Relaxed crystal structures

Cs16Ag7Bi8GaCl48 (Fm-3m), relaxed in HSEsol:
{"group": "Fm-3m", "cell": {"a": 21.462}, "sites": [["Ga", "4a", 0, 0, 0], ["Ag", "4b", 0.5, 0.5, 0.5], ["Ag", "24d", 0, 0.25, 0.25], ["Bi", "24e", 0.2517, 0, 0], ["Bi", "8c", 0.25, 0.25, 0.25], ["Cs", "32f", 0.1261, 0.1261, 0.1261], ["Cs", "32f", 0.3753, 0.3753, 0.3753], ["Cl", "24e", 0.1278, 0, 0], ["Cl", "24e", 0.3765, 0, 0], ["Cl", "96j", 0, 0.2505, 0.1252], ["Cl", "48g", 0.125, 0.25, 0.25]]}

Cs16Ag8Bi7AuCl48 (I4/mmm), relaxed in r2SCAN:
{"group": "I4/mmm", "cell": {"a": 15.214, "c": 21.613}, "sites": [["Au", "2a", 0, 0, 0], ["Bi", "2b", 0, 0, 0.5], ["Bi", "4c", 0, 0.5, 0], ["Bi", "8f", 0.25, 0.25, 0.25], ["Ag", "8h", 0.2437, 0.2437, 0], ["Ag", "4e", 0, 0, 0.2532], ["Ag", "4d", 0, 0.5, 0.25], ["Cs", "16n", 0, 0.2389, 0.1276], ["Cs", "16n", 0, 0.252, 0.3764], ["Cl", "8h", 0.1113, 0.1113, 0], ["Cl", "4e", 0, 0, 0.1366], ["Cl", "8h", 0.3734, 0.3734, 0], ["Cl", "4e", 0, 0, 0.3756], ["Cl", "16l", 0.3719, 0.1245, 0], ["Cl", "16m", 0.2414, 0.2414, 0.1238], ["Cl", "16m", 0.1259, 0.1259, 0.2594], ["Cl", "8g", 0, 0.5, 0.1248], ["Cl", "16k", 0.1246, 0.6246, 0.25]]}

Cs12Ag6Bi5AuCl36 (C2/m), relaxed in HSEsol:
{"group": "C2/m", "cell": {"a": 13.056, "b": 22.506, "c": 13.121, "beta": 108.88}, "sites": [["Au", "2a", 0, 0, 0], ["Bi", "2d", 0.5, 0, 0.5], ["Bi", "4g", 0, 0.3296, 0], ["Bi", "4h", 0, 0.1661, 0.5], ["Ag", "8j", 0.2504, 0.166, 0.2548], ["Ag", "4i", 0.7439, 0, 0.2569], ["Cs", "4i", 0.1036, 0, 0.3596], ["Cs", "4i", 0.3642, 0, 0.1064], ["Cs", "8j", 0.8655, 0.1596, 0.12], ["Cs", "8j", 0.1168, 0.3324, 0.3679], ["Cl", "8j", 0.1083, 0.0724, 0.1061], ["Cl", "4i", 0.8619, 0, 0.1416], ["Cl", "8j", 0.3614, 0.0831, 0.3853], ["Cl", "4i", 0.5962, 0, 0.3484], ["Cl", "8j", 0.1295, 0.2435, 0.12], ["Cl", "8j", 0.1203, 0.4124, 0.1233], ["Cl", "8j", 0.8749, 0.336, 0.1288], ["Cl", "8j", 0.1389, 0.0839, 0.605], ["Cl", "8j", 0.138, 0.2512, 0.61], ["Cl", "8j", 0.0959, 0.1638, 0.3465]]}

Cs12Ag6Bi5AuCl36 (C2/m), relaxed in HSE06:
{"group": "C2/m", "cell": {"a": 13.265, "b": 23.123, "c": 13.371, "beta": 108.04}, "sites": [["Au", "2a", 0, 0, 0], ["Bi", "2d", 0.5, 0, 0.5], ["Bi", "4g", 0, 0.3286, 0], ["Bi", "4h", 0, 0.1647, 0.5], ["Ag", "8j", 0.2544, 0.1702, 0.2615], ["Ag", "4i", 0.7426, 0, 0.2598], ["Cs", "4i", 0.1022, 0, 0.3573], ["Cs", "4i", 0.3653, 0, 0.1051], ["Cs", "8j", 0.8653, 0.1598, 0.1192], ["Cs", "8j", 0.1149, 0.3325, 0.3666], ["Cl", "8j", 0.1067, 0.0705, 0.1024], ["Cl", "4i", 0.8595, 0, 0.1459], ["Cl", "8j", 0.3645, 0.0824, 0.3883], ["Cl", "4i", 0.5945, 0, 0.3476], ["Cl", "8j", 0.1277, 0.2442, 0.1196], ["Cl", "8j", 0.118, 0.4098, 0.1204], ["Cl", "8j", 0.8752, 0.3347, 0.1286], ["Cl", "8j", 0.1374, 0.0847, 0.6007], ["Cl", "8j", 0.1372, 0.2493, 0.6054], ["Cl", "8j", 0.0925, 0.1623, 0.3444]]}

Cs12Ag6Bi5ICl36 (C2/m), relaxed in HSEsol:
{"group": "C2/m", "cell": {"a": 13.244, "b": 22.544, "c": 13.131, "beta": 109.03}, "sites": [["I", "2a", 0, 0, 0], ["Bi", "2d", 0.5, 0, 0.5], ["Bi", "4g", 0, 0.3275, 0], ["Bi", "4h", 0, 0.1667, 0.5], ["Ag", "8j", 0.2531, 0.165, 0.248], ["Ag", "4i", 0.7271, 0, 0.2565], ["Cs", "4i", 0.101, 0, 0.3662], ["Cs", "4i", 0.368, 0, 0.1067], ["Cs", "8j", 0.872, 0.1618, 0.1374], ["Cs", "8j", 0.1299, 0.3306, 0.3814], ["Cl", "8j", 0.1133, 0.0785, 0.1193], ["Cl", "4i", 0.8342, 0, 0.1366], ["Cl", "8j", 0.3919, 0.0836, 0.359], ["Cl", "4i", 0.6565, 0, 0.4122], ["Cl", "8j", 0.1087, 0.2426, 0.1381], ["Cl", "8j", 0.1002, 0.4107, 0.1395], ["Cl", "8j", 0.8465, 0.3302, 0.0949], ["Cl", "8j", 0.121, 0.085, 0.6207], ["Cl", "8j", 0.1241, 0.2519, 0.63], ["Cl", "8j", 0.1298, 0.1609, 0.3782]]}

Cs16Ag7Bi8RhCl48 (Fm-3m), relaxed in HSEsol:
{"group": "Fm-3m", "cell": {"a": 21.398}, "sites": [["Cs", "32f", 0.1251, 0.1251, 0.1251], ["Cs", "32f", 0.3758, 0.3758, 0.3758], ["Ag", "4a", 0, 0, 0], ["Ag", "24d", 0, 0.25, 0.25], ["Bi", "8c", 0.25, 0.25, 0.25], ["Bi", "24e", 0.2522, 0, 0], ["Rh", "4b", 0.5, 0.5, 0.5], ["Cl", "24e", 0.1265, 0, 0], ["Cl", "24e", 0.3789, 0, 0], ["Cl", "48g", 0.1249, 0.25, 0.25], ["Cl", "96j", 0, 0.1249, 0.2505]]}

Cs14Ag7Bi6AuCl42 (P-1), relaxed in HSEsol:
{"group": "P-1", "cell": {"a": 13.017, "b": 13.129, "c": 13.085, "alpha": 99.57, "beta": 100.04, "gamma": 99.21}, "sites": [["Au", "1a", 0, 0, 0], ["Ag", "1h", 0.5, 0.5, 0.5], ["Ag", "2i", 0.3535, 0.9276, 0.2064], ["Ag", "2i", 0.2165, 0.3631, 0.9301], ["Ag", "2i", 0.9202, 0.2223, 0.3621], ["Bi", "2i", 0.7147, 0.8547, 0.4291], ["Bi", "2i", 0.4401, 0.7151, 0.8553], ["Bi", "2i", 0.8587, 0.4227, 0.7149], ["Cs", "2i", 0.2318, 0.2407, 0.2472], ["Cs", "2i", 0.8969, 0.3156, 0.0454], ["Cs", "2i", 0.0333, 0.9107, 0.3169], ["Cs", "2i", 0.3099, 0.0251, 0.8825], ["Cs", "2i", 0.6043, 0.1682, 0.4727], ["Cs", "2i", 0.4615, 0.6155, 0.1777], ["Cs", "2i", 0.1808, 0.4575, 0.609], ["Cl", "2i", 0.1548, 0.9719, 0.0981], ["Cl", "2i", 0.5351, 0.8922, 0.3118], ["Cl", "2i", 0.8874, 0.8197, 0.5422], ["Cl", "2i", 0.2705, 0.7336, 0.7188], ["Cl", "2i", 0.6156, 0.7012, 0.9937], ["Cl", "2i", 0.9633, 0.5986, 0.1513], ["Cl", "2i", 0.314, 0.5597, 0.4168], ["Cl", "2i", 0.0922, 0.1531, 0.9689], ["Cl", "2i", 0.3336, 0.5361, 0.8897], ["Cl", "2i", 0.554, 0.8964, 0.8305], ["Cl", "2i", 0.7551, 0.242, 0.7591], ["Cl", "2i", 0.9684, 0.5906, 0.6701], ["Cl", "2i", 0.1794, 0.9654, 0.5949], ["Cl", "2i", 0.3962, 0.3304, 0.5456], ["Cl", "2i", 0.9488, 0.1256, 0.1925], ["Cl", "2i", 0.9129, 0.3047, 0.5539], ["Cl", "2i", 0.8046, 0.5451, 0.8775], ["Cl", "2i", 0.7692, 0.7562, 0.2553], ["Cl", "2i", 0.6742, 0.959, 0.6093], ["Cl", "2i", 0.6285, 0.1783, 0.981], ["Cl", "2i", 0.494, 0.3952, 0.3015]]}

Cs16TlAg8Bi7Cl48 (Fm-3m), relaxed in HSEsol:
{"group": "Fm-3m", "cell": {"a": 21.358}, "sites": [["Tl", "4a", 0, 0, 0], ["Bi", "4b", 0.5, 0.5, 0.5], ["Bi", "24d", 0, 0.25, 0.25], ["Ag", "24e", 0.2469, 0, 0], ["Ag", "8c", 0.25, 0.25, 0.25], ["Cs", "32f", 0.1239, 0.1239, 0.1239], ["Cs", "32f", 0.3753, 0.3753, 0.3753], ["Cl", "24e", 0.1207, 0, 0], ["Cl", "24e", 0.3743, 0, 0], ["Cl", "96j", 0, 0.2495, 0.1245], ["Cl", "48g", 0.1252, 0.25, 0.25]]}

Cs12Ag6Bi5AuCl36 (P-1), relaxed in HSEsol:
{"group": "P-1", "cell": {"a": 13.156, "b": 13.083, "c": 13.113, "alpha": 99.31, "beta": 109.89, "gamma": 59.42}, "sites": [["Au", "1a", 0, 0, 0], ["Bi", "1f", 0.5, 0, 0.5], ["Bi", "2i", 0.6504, 0.6783, -0.0027], ["Bi", "2i", 0.8428, 0.3248, 0.5128], ["Ag", "2i", 0.0773, 0.3485, 0.2506], ["Ag", "2i", 0.4189, 0.6597, 0.2488], ["Ag", "2i", 0.7492, -0.0001, 0.2486], ["Cs", "2i", 0.1287, 0.0093, 0.3609], ["Cs", "2i", 0.3544, 0.0081, 0.1331], ["Cs", "2i", 0.7289, 0.3359, 0.1342], ["Cs", "2i", 0.0417, 0.6652, 0.1058], ["Cs", "2i", 0.7817, 0.6697, 0.3779], ["Cs", "2i", 0.4632, 0.3305, 0.3804], ["Cl", "2i", 0.0347, 0.1966, 0.1358], ["Cl", "2i", 0.1828, 0.8559, 0.1101], ["Cl", "2i", 0.8938, -0.0016, 0.1077], ["Cl", "2i", 0.5454, 0.1658, 0.6265], ["Cl", "2i", 0.7087, 0.8298, 0.6223], ["Cl", "2i", 0.3761, -0.0009, 0.6251], ["Cl", "2i", 0.6585, 0.8706, 0.0941], ["Cl", "2i", 0.6459, 0.4823, 0.8939], ["Cl", "2i", 0.8643, 0.5372, 0.1376], ["Cl", "2i", 0.425, 0.8075, 0.8476], ["Cl", "2i", 0.5313, 0.6764, 0.1316], ["Cl", "2i", 0.7738, 0.6713, 0.8729], ["Cl", "2i", 0.8504, 0.5155, 0.6223], ["Cl", "2i", 0.8367, 0.1375, 0.401], ["Cl", "2i", 0.0576, 0.1893, 0.6674], ["Cl", "2i", 0.6287, 0.4786, 0.3761], ["Cl", "2i", 0.7126, 0.3219, 0.6353], ["Cl", "2i", 0.9611, 0.3394, 0.3936]]}
